Relaxed structures: P42/nmc HfO2(001) on Pm-3m BaSnO3(100)

5 cells of HfO2(001) on 4 of BaSnO3(100), with [2-10] along [010]; the film is strained by +3.5% and +3.5% in the plane and −1.2% along its normal. The learned potential PET-MAD placed the film on the substrate, for up to three pairs of terminations. DFT then relaxed up to 6 Å on each side of the interface, with the rest of the substrate held and the rest of the film rigid, and the same atoms of each slab alone.

The strained slab of P42/nmc HfO2(001) alone (35 Hf and 70 O atoms), relaxed in r2SCAN+rVV10:
105
Lattice="8.2465 0 0 0 8.2465 0 0 0 30.72" pbc="T T F"
O 0.713 0.647 6.582
O 4.012 2.296 6.582
O 7.311 3.946 6.582
O 2.362 5.595 6.582
O 5.661 7.245 6.583
Hf 2.306 1.444 7.415
Hf 5.604 3.093 7.415
Hf 0.657 4.742 7.415
Hf 3.955 6.391 7.415
Hf 7.254 8.041 7.416
O 6.681 1.571 8.22
O 1.733 3.22 8.22
O 5.032 4.869 8.219
O 0.084 6.518 8.22
O 3.382 8.168 8.22
O 1.356 0.978 9.289
O 4.655 2.627 9.289
O 7.953 4.276 9.289
O 3.006 5.926 9.289
O 6.304 7.575 9.289
Hf 5.739 1.074 10.13
Hf 0.791 2.723 10.13
Hf 4.09 4.372 10.13
Hf 7.389 6.022 10.13
Hf 2.441 7.671 10.13
O 3.953 0.464 11.01
O 7.252 2.114 11.011
O 2.304 3.763 11.01
O 5.602 5.412 11.01
O 0.654 7.061 11.01
O 1.34 1.589 11.887
O 4.639 3.238 11.887
O 7.937 4.888 11.887
O 2.989 6.537 11.887
O 6.288 8.186 11.887
Hf 7.789 1.058 12.817
Hf 2.841 2.708 12.817
Hf 6.139 4.357 12.817
Hf 1.192 6.006 12.817
Hf 4.49 7.656 12.817
O 3.668 1.059 13.819
O 6.967 2.708 13.819
O 2.019 4.358 13.819
O 5.318 6.007 13.819
O 0.37 7.656 13.819
O 6.144 0.234 14.359
O 1.196 1.883 14.359
O 4.494 3.533 14.359
O 7.793 5.182 14.359
O 2.845 6.831 14.359
Hf 2.017 0.233 15.361
Hf 5.315 1.882 15.361
Hf 0.367 3.531 15.361
Hf 3.666 5.181 15.361
Hf 6.965 6.83 15.361
O 3.668 1.055 16.363
O 6.966 2.705 16.363
O 2.019 4.354 16.363
O 5.317 6.003 16.363
O 0.369 7.653 16.363
O 6.141 0.232 16.903
O 1.193 1.881 16.903
O 4.492 3.53 16.903
O 7.79 5.18 16.903
O 2.842 6.829 16.903
Hf 7.789 1.058 17.905
Hf 2.841 2.708 17.905
Hf 6.139 4.357 17.905
Hf 1.192 6.006 17.905
Hf 4.49 7.656 17.905
O 3.374 0.912 18.837
O 6.673 2.562 18.837
O 1.725 4.211 18.837
O 5.023 5.86 18.837
O 0.075 7.51 18.837
O 0.596 1.599 19.718
O 3.895 3.248 19.718
O 7.193 4.898 19.718
O 2.245 6.547 19.718
O 5.544 8.196 19.718
Hf 4.505 1.461 20.6
Hf 7.804 3.111 20.6
Hf 2.856 4.76 20.6
Hf 6.154 6.409 20.6
Hf 1.206 8.059 20.6
O 2.762 0.897 21.445
O 6.061 2.546 21.445
O 1.113 4.196 21.445
O 4.412 5.845 21.445
O 7.71 7.494 21.445
O 5.012 0.502 22.513
O 0.064 2.151 22.513
O 3.363 3.801 22.513
O 6.662 5.45 22.513
O 1.714 7.099 22.513
Hf 6.536 1.573 23.317
Hf 1.589 3.222 23.317
Hf 4.887 4.872 23.317
Hf 8.186 6.521 23.317
Hf 3.238 8.17 23.317
O 2.437 1.526 24.155
O 5.736 3.175 24.155
O 0.788 4.824 24.155
O 4.087 6.473 24.155
O 7.385 8.123 24.155

The interface (20 Ba, 35 Hf, 130 O and 20 Sn atoms), relaxed in r2SCAN+rVV10:
205
Lattice="8.2465 0 0 0 8.2465 0 0 0 51.84" pbc="T T F"
Sn 2.06 2.06 6.612
O 4.122 2.059 6.594
Sn 6.183 2.06 6.612
O 8.245 2.059 6.594
O 2.064 4.122 6.594
O 6.187 4.122 6.594
Sn 2.06 6.184 6.612
O 4.122 6.182 6.594
Sn 6.183 6.184 6.612
O 8.245 6.182 6.594
O 2.064 8.245 6.594
O 6.187 8.245 6.594
O 2.062 2.061 8.639
O 6.185 2.061 8.639
Ba 4.122 4.12 8.585
Ba 8.245 4.12 8.585
O 2.062 6.184 8.639
O 6.185 6.184 8.639
Ba 4.122 8.243 8.585
Ba 8.245 8.243 8.585
O 0.001 2.061 10.694
Sn 2.062 2.06 10.7
O 4.124 2.061 10.694
Sn 6.186 2.06 10.7
O 2.064 4.122 10.695
O 6.187 4.122 10.695
O 0.001 6.184 10.694
Sn 2.062 6.183 10.7
O 4.124 6.184 10.694
Sn 6.186 6.183 10.7
O 2.064 8.245 10.695
O 6.187 8.245 10.695
Ba 0 0 12.755
Ba 4.123 0 12.755
O 2.062 2.062 12.755
O 6.185 2.062 12.755
Ba 0 4.123 12.755
Ba 4.123 4.123 12.755
O 2.062 6.185 12.755
O 6.185 6.185 12.755
O 2.062 0 14.817
O 6.185 0 14.817
O 0 2.062 14.817
Sn 2.062 2.062 14.817
O 4.123 2.062 14.817
Sn 6.185 2.062 14.817
O 2.062 4.123 14.817
O 6.185 4.123 14.817
O 0 6.185 14.817
Sn 2.062 6.185 14.817
O 4.123 6.185 14.817
Sn 6.185 6.185 14.817
Ba 0 0 16.878
Ba 4.123 0 16.878
O 2.062 2.062 16.878
O 6.185 2.062 16.878
Ba 0 4.123 16.878
Ba 4.123 4.123 16.878
O 2.062 6.185 16.878
O 6.185 6.185 16.878
O 2.062 0 18.94
O 6.185 0 18.94
O 0 2.062 18.94
Sn 2.062 2.062 18.94
O 4.123 2.062 18.94
Sn 6.185 2.062 18.94
O 2.062 4.123 18.94
O 6.185 4.123 18.94
O 0 6.185 18.94
Sn 2.062 6.185 18.94
O 4.123 6.185 18.94
Sn 6.185 6.185 18.94
O 6.19 2.045 20.954
O 2.063 2.055 21.031
Ba 4.096 4.15 21.013
Ba 0.021 4.153 21.003
O 2.042 6.192 20.983
O 6.187 6.2 21.032
Ba 0.028 8.222 21.012
Ba 4.09 8.222 21.006
Sn 6.188 2.058 22.928
O 2.047 0.007 22.998
O 2.052 4.12 22.959
O 4.115 6.18 22.977
O 8.221 6.212 23.03
Sn 2.071 2.071 23.126
Sn 2.053 6.176 23.06
Sn 6.165 6.197 23.128
O 6.179 0.069 23.236
O 4.197 2.063 23.189
O 8.181 2.05 23.202
O 6.177 4.063 23.152
O 2.095 2.076 25.104
Ba 0.087 4.199 25.111
O 2.053 6.192 25.066
O 6.084 6.158 25.116
Ba 4.188 4.2 25.233
Ba 3.931 8.134 25.16
Ba 0.085 8.151 25.2
O 6.545 2.989 26.76
O 4.747 0.149 27.611
O 0.791 4.101 27.646
O 7.291 7.188 27.585
O 1.833 0.312 27.7
O 3.938 5.494 27.683
Hf 7.4 3.3 28.432
Hf 5.495 6.641 28.409
Hf 2.381 4.739 28.678
Hf 0.339 7.939 28.849
Hf 3.394 0.892 28.855
O 3.01 2.886 29.207
O 6.338 4.816 29.312
O 7.905 1.54 29.415
O 1.326 6.3 29.533
O 4.231 7.484 29.897
O 5.015 1.786 30.215
O 6.856 7.194 30.216
O 1.865 0.468 30.402
O 0.321 3.833 30.371
O 3.348 5.098 30.478
Hf 4.16 3.372 31.152
Hf 7.414 5.263 31.171
Hf 5.663 0.214 31.316
Hf 0.718 2.006 31.268
Hf 2.541 6.796 31.262
O 5.719 4.467 32.034
O 7.257 1.262 32.139
O 2.44 2.868 32.098
O 0.721 6.27 32.166
O 3.941 7.969 32.328
O 4.757 2.277 32.916
O 8.042 3.937 32.91
O 6.364 7.171 32.895
O 1.334 0.784 32.967
O 3.07 5.642 32.963
Hf 7.885 0.095 33.885
Hf 2.937 1.745 33.885
Hf 6.235 3.394 33.885
Hf 1.288 5.043 33.885
Hf 4.586 6.692 33.885
O 3.764 0.096 34.886
O 7.063 1.745 34.886
O 2.115 3.395 34.886
O 5.414 5.044 34.886
O 0.466 6.693 34.886
O 1.292 0.92 35.427
O 4.59 2.569 35.427
O 7.889 4.219 35.427
O 2.941 5.868 35.427
O 6.24 7.517 35.427
Hf 5.411 0.919 36.428
Hf 0.463 2.568 36.428
Hf 3.762 4.218 36.428
Hf 7.061 5.867 36.428
Hf 2.113 7.516 36.428
O 3.764 0.092 37.431
O 7.062 1.742 37.431
O 2.115 3.391 37.431
O 5.413 5.04 37.431
O 0.465 6.689 37.431
O 1.289 0.918 37.97
O 4.588 2.567 37.97
O 7.886 4.216 37.97
O 2.938 5.866 37.97
O 6.237 7.515 37.97
Hf 7.885 0.095 38.972
Hf 2.937 1.745 38.972
Hf 6.235 3.394 38.972
Hf 1.288 5.043 38.972
Hf 4.586 6.692 38.972
O 6.769 1.599 39.905
O 1.821 3.248 39.905
O 5.119 4.897 39.905
O 0.171 6.547 39.905
O 3.47 8.196 39.905
O 0.692 0.636 40.786
O 3.991 2.285 40.786
O 7.289 3.934 40.786
O 2.341 5.584 40.786
O 5.64 7.233 40.786
Hf 4.601 0.498 41.668
Hf 7.9 2.147 41.668
Hf 2.952 3.797 41.668
Hf 6.25 5.446 41.668
Hf 1.302 7.095 41.668
O 6.157 1.583 42.513
O 1.209 3.232 42.513
O 4.508 4.882 42.513
O 7.806 6.531 42.513
O 2.858 8.18 42.513
O 0.16 1.188 43.58
O 3.459 2.838 43.58
O 6.758 4.487 43.58
O 1.81 6.136 43.58
O 5.108 7.785 43.58
Hf 6.633 0.61 44.385
Hf 1.685 2.259 44.385
Hf 4.983 3.908 44.385
Hf 0.035 5.558 44.385
Hf 3.334 7.207 44.385
O 2.533 0.562 45.223
O 5.832 2.212 45.223
O 0.884 3.861 45.223
O 4.183 5.51 45.223
O 7.481 7.16 45.223
